Relaxed surfaces of Ge2HfN4 (P4122)

Miller indices refer to the conventional cell with roughly a = 6.0 Å, c = 8.5 Å. A slab's termination, or an adsorbate's site, needn't be the most stable one. Unless it was free, the lattice is the bulk crystal's, which may come from another functional.

A (110) slab (24 Ge, 12 Hf and 48 N atoms), relaxed in r2SCAN:
84
Lattice="8.4526 0 0 0 8.5648 0 0 0 27.8472" pbc="T T F"
Ge 0.7 7.339 7.047
N 2.259 7.677 7.912
N 4.328 5.333 8.439
N 7.457 6.446 8.426
Hf 2.26 1.168 8.521
N 1.985 3.293 8.494
Hf 4.342 7.509 8.551
N 6.511 7.58 8.649
N 0.117 1.097 8.709
Ge 6.106 5.226 8.747
N 4.221 0.947 8.825
N 7.136 3.754 8.817
Ge 0.25 2.891 9.008
Ge 3.173 4.318 9.536
Ge 7.45 0.116 9.794
Hf 8.356 5.462 10.379
N 2.082 5.549 10.579
N 2.233 0.971 10.716
Ge 4.24 1.001 10.722
N 4.212 3.189 10.713
Hf 6.347 3.2 10.726
N 6.237 5.398 10.722
N 4.105 7.555 10.704
N 0.136 3.22 10.846
N 0.144 7.526 10.833
N 6.236 1.079 10.869
Ge 2.151 7.603 10.954
Ge 5.233 6.478 11.847
Ge 1.091 2.035 11.886
Hf 2.033 5.299 12.73
N 8.369 5.473 12.718
N 8.349 0.927 12.843
N 4.323 1.01 12.786
Ge 6.336 0.992 12.826
N 6.383 3.167 12.84
N 2.019 7.49 12.84
Hf 4.238 3.15 12.88
Ge 8.385 7.449 12.875
N 6.394 7.586 12.891
N 2.096 3.179 12.991
N 4.189 5.366 12.957
Ge 7.406 4.326 13.894
Ge 3.18 8.521 13.953
N 6.322 1.104 14.856
N 8.415 7.481 14.89
Hf 0.012 1.132 14.967
N 2.157 1.115 15.008
Ge 2.109 3.29 15.021
N 4.123 3.356 15.004
N 2.168 5.261 14.956
Ge 4.159 5.399 14.972
N 6.245 5.357 15.008
N 0.096 3.273 15.061
N 4.143 7.374 15.129
Hf 6.259 7.549 15.117
Ge 5.317 2.247 15.962
Ge 1.007 6.369 16
Ge 6.378 5.244 16.893
N 4.362 1.063 17.001
N 2.01 3.203 16.978
N 4.37 5.321 17.015
Hf 2.12 1.082 17.121
N 8.439 1.093 17.134
Ge 0.014 3.281 17.125
N 6.46 3.312 17.131
N 8.331 5.293 17.143
N 2.01 7.449 17.126
N 6.309 7.298 17.269
Hf 4.13 7.385 17.468
Ge 3.224 4.167 18.053
Ge 7.399 8.529 18.312
Ge 4.477 1.391 18.839
N 2.909 0.529 19.03
N 8.447 3.336 19.022
N 4.343 3.186 19.138
Ge 1.879 7.622 19.101
N 2.284 5.267 19.199
Hf 6.487 3.114 19.326
Hf 0.116 5.338 19.296
N 6.211 0.989 19.353
N 3.23 6.401 19.421
N 0.101 7.514 19.408
N 6.485 5.17 19.935
Ge 4.926 5.509 20.8

A (110) slab (24 Ge, 12 Hf and 48 N atoms), relaxed in r2SCAN with the first 28 atoms held:
84
Lattice="8.4526 0 0 0 8.5648 0 0 0 26.8974" pbc="T T F"
Ge 3.17 4.282 11.782
Ge 7.396 0 11.854
N 0.037 3.218 12.804
N 6.302 5.347 12.804
N 2.228 0.982 12.927
Ge 4.226 1.028 12.931
N 4.189 3.127 12.895
Hf 6.339 3.174 12.851
Hf 0 5.391 12.851
N 2.15 5.438 12.895
Ge 2.113 7.537 12.931
N 4.112 7.583 12.927
N 6.225 1.032 12.977
N 0.114 7.532 12.977
Ge 1.057 2.105 13.959
Ge 5.283 6.459 13.959
N 4.341 1.032 14.941
N 1.999 7.532 14.941
Ge 6.339 1.028 14.988
N 8.338 0.982 14.992
N 6.377 3.127 15.024
N 8.415 5.438 15.024
Ge 0 7.537 14.988
N 6.454 7.583 14.992
N 2.076 3.218 15.115
Hf 4.226 3.174 15.068
N 4.264 5.347 15.115
Hf 2.113 5.391 15.068
Ge 3.17 0 7.548
Ge 7.396 4.282 7.595
N 6.303 1.045 8.533
N 0.036 7.52 8.533
Hf 8.398 1.068 8.638
N 2.1 1.271 8.597
N 4.098 3.333 8.586
N 2.242 5.232 8.586
N 4.239 7.294 8.597
Hf 6.395 7.497 8.638
N 0.158 3.254 8.694
N 6.181 5.311 8.694
Ge 2.194 3.333 8.806
Ge 4.146 5.232 8.806
Ge 5.266 2.196 9.591
Ge 1.073 6.369 9.591
N 8.409 1.143 10.711
N 2.006 3.252 10.722
N 6.451 3.297 10.697
Ge 8.449 3.27 10.694
N 4.333 5.312 10.722
Ge 6.343 5.295 10.694
N 8.341 5.268 10.697
N 6.383 7.422 10.711
Hf 2.138 1.097 10.767
N 4.257 1.06 10.795
N 2.082 7.505 10.795
Hf 4.202 7.468 10.767
Ge 7.396 4.282 16.027
Ge 3.17 0 16.054
N 0.068 3.258 17.08
N 6.272 5.306 17.08
Hf 0.035 1.08 17.17
N 2.19 1.138 17.164
N 6.356 1.055 17.165
Ge 2.099 3.218 17.189
Ge 4.241 5.346 17.189
N 4.149 7.427 17.164
Hf 6.304 7.485 17.17
N 8.436 7.51 17.165
N 4.108 3.334 17.26
N 2.232 5.23 17.26
Ge 5.319 2.202 18.317
Ge 1.02 6.362 18.317
Ge 8.304 3.454 18.961
Ge 6.488 5.11 18.961
N 1.694 2.992 19.171
N 4.645 5.573 19.171
Hf 2.301 1.042 19.312
N 4.368 1.01 19.331
N 0.418 1.732 19.288
N 6.465 3.304 19.287
N 8.327 5.261 19.287
N 5.922 6.833 19.288
Hf 4.039 7.523 19.312
N 1.971 7.555 19.331

A (001) slab (16 Ge, 8 Hf and 32 N atoms), relaxed in r2SCAN with the first 28 atoms held:
56
Lattice="6.0562 0 0 0 6.0562 0 0 0 30.9631" pbc="T T F"
N 6.021 1.424 11.726
Ge 4.602 0 11.841
Hf 4.596 3.028 11.841
N 3.093 4.598 11.803
N 3.093 1.458 11.878
N 6.021 4.632 11.955
Ge 1.489 1.489 12.897
N 4.632 6.021 13.839
N 1.458 3.093 13.917
N 4.598 3.093 13.991
Ge 0 4.602 13.954
Hf 3.028 4.596 13.954
N 1.424 6.021 14.068
Ge 4.568 1.489 15.011
N 2.964 1.458 16.03
N 0.036 4.632 15.953
Ge 1.454 0 16.067
Hf 1.46 3.028 16.067
N 2.964 4.598 16.104
N 0.036 1.424 16.182
Ge 4.568 4.568 17.124
N 1.424 0.036 18.066
N 4.598 2.964 18.143
Ge 0 1.454 18.18
Hf 3.028 1.46 18.18
N 1.458 2.964 18.218
N 4.632 0.036 18.295
Ge 1.489 4.568 19.237
Hf 1.446 3.176 7.504
N 2.183 1.284 7.589
N 6.03 4.566 7.566
N 2.938 4.514 7.725
N 0.449 1.355 7.789
Ge 1.402 5.714 8.011
Ge 4.547 4.583 8.668
Hf 3.017 1.491 9.671
N 4.615 2.917 9.654
N 1.474 3.003 9.736
N 4.653 0.087 9.796
Ge 0.069 1.523 9.753
N 1.485 6.034 9.831
Ge 1.496 4.525 10.861
N 6.016 1.419 20.182
N 3.106 1.449 20.342
Hf 4.585 2.992 20.327
N 3.07 4.6 20.323
N 6.02 4.611 20.316
Ge 4.579 6.04 20.298
Ge 1.496 1.476 21.374
Ge 0.126 4.588 22.2
N 1.508 3.104 22.34
N 4.687 5.984 22.287
Hf 2.93 4.578 22.421
N 4.706 3.235 22.477
N 1.454 6.025 22.51
Ge 5.068 1.501 23.401

A (102) slab (24 Ge, 12 Hf and 48 N atoms), relaxed in r2SCAN with the first 28 atoms held:
84
Lattice="6.0562 0 0 0 14.7702 0 0 0 24.7438" pbc="T T F"
N 4.598 3.489 11.04
Ge 1.489 5.43 11.019
Ge 4.602 7.256 11.033
Ge 1.489 9.081 11.048
N 1.458 10.98 10.966
N 4.598 11.023 11.027
Ge 1.454 14.641 11.033
N 1.458 3.532 11.101
N 3.093 6.038 11.837
N 0.036 13.407 11.755
Ge 0 2.272 11.934
Hf 3.028 2.277 11.931
N 6.021 6.153 11.942
N 2.964 13.466 11.899
N 1.424 1.044 12.652
N 4.632 8.37 12.693
N 4.632 1.175 12.84
Hf 4.596 4.773 12.766
Ge 4.568 10.291 12.781
Hf 1.46 12.158 12.766
Ge 4.568 14.025 12.752
N 1.424 8.501 12.88
N 6.021 3.392 13.59
Ge 0 7.273 13.598
Hf 3.028 7.268 13.602
N 2.964 10.849 13.634
N 3.093 3.507 13.695
N 0.036 10.908 13.778
Ge 4.956 12.574 7.38
N 5.867 0.358 7.609
Ge 1.5 13.618 7.636
N 0.875 0.864 7.731
Ge 1.517 4.876 7.698
N 4.682 8.24 7.734
N 1.446 8.461 7.678
Ge 1.45 10.208 7.98
N 0.085 3.726 8.339
Hf 3.002 7.227 8.285
N 2.984 11.036 8.337
N 5.986 11.157 8.416
N 3.002 3.756 8.478
Ge 0.059 7.383 8.664
Hf 1.536 2.546 9.146
Hf 4.487 9.7 9.104
N 4.645 13.37 9.182
Ge 4.622 4.268 9.272
N 1.44 6.102 9.274
N 4.656 6.159 9.366
N 1.404 13.398 9.523
Ge 4.614 0.427 9.575
N 2.969 1.046 10.111
N 3.062 8.441 10.138
Hf 3.103 12.222 10.118
N 5.996 8.473 10.193
Ge 0.011 12.139 10.225
N 0.101 1.148 10.338
Ge 1.479 4.142 14.361
N 4.64 6.09 14.448
Ge 1.446 0.455 14.503
N 1.478 6.024 14.482
Ge 4.462 2.321 14.573
Ge 1.529 9.702 14.555
N 4.543 13.305 14.572
N 1.39 13.361 14.668
N 3.041 1.075 15.298
N 0.165 8.39 15.25
Ge 5.994 11.953 15.302
N 6.02 1.169 15.512
N 3.01 8.453 15.451
Hf 3.035 12.046 15.638
Ge 4.646 9.191 15.792
N 1.378 10.949 15.982
N 1.501 3.53 16.057
Hf 4.405 14.722 16.124
Ge 4.773 5.507 16.235
N 4.621 3.428 16.274
N 4.634 10.91 16.259
Hf 1.543 6.869 16.409
Ge 0.211 2.504 16.948
N 3.131 5.672 17.11
N 0.028 6.039 17.269
Hf 2.862 3.761 17.373
N 3.252 13.285 17.413
N 3.548 14.245 18.077

A (100) slab (16 Ge, 8 Hf and 32 N atoms), relaxed in r2SCAN:
56
Lattice="6.0562 0 0 0 8.4526 0 0 0 27.1125" pbc="T T F"
Ge 0.684 7.797 6.706
N 1.752 6.464 7.437
N 5.382 7.198 8.094
Ge 0.587 5.866 8.747
Hf 3.402 6.505 8.71
N 5.951 8.408 8.764
N 0.091 4.125 8.93
N 3.038 0.12 8.978
N 3.115 4.28 8.959
Ge 4.534 0.916 9.415
Ge 1.658 3.372 9.382
Hf 4.575 4.329 10.441
N 1.475 6.297 10.366
Hf 1.512 8.392 10.38
N 1.47 2.082 10.626
N 4.487 6.36 10.574
N 4.637 2.13 10.706
Ge 1.486 5.27 12.036
N 0.045 0.12 12.076
Ge 0.016 2.114 12.14
N 6.01 4.098 12.136
N 3.054 4.224 12.097
Ge 4.538 7.393 12.082
N 2.902 8.401 12.075
Hf 3.044 2.122 12.175
N 1.418 1.993 13.525
N 1.412 6.434 13.543
Ge 1.421 8.44 13.514
N 4.645 2.208 13.57
Ge 4.635 4.213 13.598
N 4.638 6.22 13.587
Hf 3.012 6.348 14.938
Ge 1.518 3.166 15.03
N 3.155 4.175 15.037
N 6.012 4.346 15.036
Ge 6.041 6.341 14.972
N 0.047 8.324 14.977
N 3.002 8.45 15.015
Ge 4.571 1.044 15.077
N 1.419 6.356 16.406
N 1.57 2.134 16.538
N 4.586 6.308 16.487
Hf 1.481 0.102 16.671
N 4.581 2.071 16.746
Hf 4.544 4.165 16.732
Ge 1.522 5.142 17.697
Ge 4.398 7.598 17.73
N 3.018 4.346 18.135
N 2.941 0.054 18.153
N 5.965 8.352 18.182
N 0.105 4.181 18.348
Ge 5.469 1.639 18.365
Hf 2.654 2.279 18.403
N 0.674 2.972 19.019
N 4.305 2.237 19.675
Ge 5.372 3.571 20.407

A (111) slab (24 Ge, 12 Hf and 48 N atoms), relaxed in r2SCAN with the first 34 atoms held:
84
Lattice="8.5648 0 0 4.2824 9.4755 0 0 0 26.4555" pbc="T T F"
Ge 3.254 3.255 11.26
N 9.72 3.272 11.309
N 5.264 3.355 11.315
Ge 5.311 7.954 11.336
N 7.409 8.004 11.32
N 11.865 8.058 11.384
Ge 10.742 6.547 11.775
N 0.982 0.264 12.235
N 5.438 0.347 12.241
N 3.3 5.036 12.167
Ge 5.311 5.14 12.215
N 7.409 5.09 12.23
Ge 7.537 0.364 12.291
Ge 8.565 3.678 12.762
N 3.218 2.273 13.115
N 5.315 6.944 13.077
N 7.532 2.126 13.235
Hf 5.391 2.285 13.174
Hf 7.456 6.989 13.242
N 9.629 6.934 13.267
Ge 2.105 0.842 13.685
Hf 3.174 4.17 14.129
N 5.347 4.225 14.104
N 11.815 9.033 14.135
Hf 9.673 8.874 14.197
N 9.597 4.215 14.294
N 7.5 8.886 14.255
Ge 4.282 7.481 14.608
N 5.438 1.336 15.129
Ge 7.537 1.32 15.08
N 0.982 1.42 15.135
N 3.127 6.069 15.14
Ge 9.593 6.019 15.156
N 7.583 6.123 15.204
N 6.933 0.151 7.163
N 3.505 0.582 7.474
Ge 5.37 0.676 7.729
Ge 6.981 8.65 8.24
N 7.885 7.078 8.346
N 5.203 2.379 8.403
N 11.484 6.94 8.422
Ge 3.341 2.192 8.62
N 1.491 2.35 8.553
Ge 9.675 7.261 8.914
Hf 11.898 9.012 8.88
N 5.455 8.863 9.23
Hf 9.499 4.071 9.363
N 7.457 4.157 9.363
Ge 3.842 5.746 9.378
N 9.687 9.022 9.424
N 3.195 4.106 9.452
Ge 6.364 2.768 9.825
Hf 7.366 6.003 10.172
Hf 1.081 1.297 10.331
N 7.542 1.32 10.29
N 9.591 6.093 10.349
N 3.284 1.455 10.399
N 5.278 6.195 10.436
Ge 8.576 9.43 10.893
Ge 6.396 4.681 15.593
N 7.464 3.177 15.962
N 9.558 7.804 16.011
Ge 7.439 7.945 16.012
Ge 9.571 3.194 16.099
N 5.412 7.915 16.114
N 3.159 3.207 16.159
Ge 4.272 1.713 16.554
N 9.667 5.023 16.845
N 3.193 0.246 16.884
N 7.492 0.448 16.977
Hf 3.274 5.195 17.03
Hf 1.073 0.539 17.246
N 5.42 5.066 17.155
Ge 10.687 8.435 17.438
Hf 7.176 2.372 17.818
N 9.227 2.395 17.869
N 7.665 7.101 17.911
N 3.256 7.057 18.024
Hf 5.356 7.069 18.024
Ge 8.41 5.411 18.223
N 5.31 1.442 18.278
Ge 7.74 8.877 18.569
N 5.267 0.089 18.681
N 5.915 8.859 18.945

A (103) slab (32 Ge, 16 Hf and 64 N atoms), relaxed in r2SCAN with the first 46 atoms held:
112
Lattice="6.0562 0 0 0 20.0387 0 0 0 25.4174" pbc="T T F"
Ge 1.454 3.565 10.751
Hf 4.596 13.585 10.751
N 0.036 2.226 11.248
N 6.021 12.082 11.323
N 4.632 17.141 11.3
N 2.964 2.259 11.4
N 4.598 7.128 11.383
N 3.093 12.177 11.446
N 1.458 7.16 11.45
N 1.424 17.238 11.508
Ge 1.489 9.044 11.698
Ge 4.568 19.017 11.719
Hf 1.46 0.82 12.028
Ge 4.602 10.839 12.028
Ge 0 15.903 12.002
Hf 3.028 15.898 12.005
Ge 0 5.775 12.053
Hf 3.028 5.781 12.051
Ge 4.568 2.661 12.336
Ge 1.489 12.635 12.358
N 1.424 4.441 12.548
N 3.093 9.501 12.609
N 1.458 14.519 12.605
N 6.021 9.596 12.732
N 4.598 14.55 12.673
N 2.964 19.42 12.656
N 4.632 4.537 12.755
N 0.036 19.453 12.808
Hf 4.596 8.094 13.305
Ge 1.454 18.113 13.305
N 0.036 16.773 13.802
N 4.598 1.637 13.937
N 6.021 6.591 13.878
N 4.632 11.65 13.855
N 1.458 1.668 14.005
N 3.093 6.686 14.001
N 2.964 16.806 13.954
N 1.424 11.747 14.063
Ge 1.489 3.553 14.252
Ge 4.568 13.526 14.274
Ge 0 0.284 14.608
Hf 3.028 0.29 14.605
Ge 4.602 5.348 14.582
Ge 0 10.412 14.557
Hf 3.028 10.407 14.56
Hf 1.46 15.367 14.582
N 3.715 19.943 6.35
N 3.302 0.613 7.186
Hf 4.463 18.92 8.245
Ge 1.552 9.051 8.308
N 0.081 7.785 8.729
N 5.97 17.637 8.731
N 4.609 2.64 8.789
N 2.989 7.791 8.905
N 1.488 12.712 8.934
N 3.083 17.688 8.88
N 4.69 12.419 9.002
N 1.347 2.583 9.077
Hf 2.983 1.47 9.292
Hf 1.514 6.533 9.419
Hf 2.999 11.389 9.392
Ge 1.514 14.388 9.471
Ge 4.584 16.538 9.532
Ge 5.973 1.467 9.564
Ge 4.574 4.243 9.574
Ge 0.026 11.328 9.639
Ge 4.614 8.179 9.751
Ge 1.429 18.118 9.771
N 1.417 19.99 9.914
N 2.935 4.881 10.042
N 3.166 15.074 9.951
N 4.562 20.036 10
N 1.452 9.996 10.053
N 6.003 15.139 10.133
N 0.083 4.937 10.235
N 4.636 10.026 10.155
Ge 1.484 7.112 14.851
Ge 4.575 17.151 14.969
N 1.393 19.021 15
N 6.015 4.014 15.2
N 3.072 4.104 15.216
N 1.464 8.979 15.193
N 4.59 9.113 15.16
N 0.023 13.916 15.211
N 2.988 13.927 15.256
N 4.606 19.027 15.419
Ge 1.489 12.586 15.971
Hf 4.432 2.717 16.089
N 4.73 6.16 16.302
N 0.104 11.231 16.387
N 1.762 16.42 16.45
N 5.984 1.122 16.49
N 1.419 6.226 16.471
N 4.717 16.097 16.549
N 3.02 1.172 16.611
N 2.89 11.198 16.637
Ge 4.6 7.993 16.741
Ge 1.287 18.126 16.75
Ge 0.109 4.845 16.911
Ge 5.809 14.586 16.945
Ge 1.47 1.985 17.111
Ge 4.554 11.854 17.068
Hf 3.017 14.921 17.186
Hf 3.075 5.294 17.332
Hf 1.522 9.237 17.26
Ge 4.718 19.762 17.286
N 1.323 13.792 17.478
N 1.562 3.704 17.634
N 2.961 7.735 17.621
N 4.69 3.941 17.676
N 5.867 8.564 17.847
N 4.502 13.505 17.769
